Relaxed crystal structures

FeCo5Al4 (R-3m), relaxed in r2SCAN:
{"group": "R-3m", "cell": {"a": 4.005, "c": 24.625}, "sites": [["Fe", "3a", 0, 0, 0], ["Co", "6c", 0, 0, 0.1004], ["Al", "6c", 0, 0, 0.2], ["Co", "6c", 0, 0, 0.3005], ["Al", "6c", 0, 0, 0.3996], ["Co", "3b", 0, 0, 0.5]]}

Co20Al3B6 (Fm-3m), relaxed in r2SCAN:
{"group": "Fm-3m", "cell": {"a": 10.398}, "sites": [["Co", "32f", 0.3824, 0.3824, 0.3824], ["Co", "48h", 0, 0.1719, 0.1719], ["Al", "4a", 0, 0, 0], ["Al", "8c", 0.25, 0.25, 0.25], ["B", "24e", 0.2757, 0, 0]]}
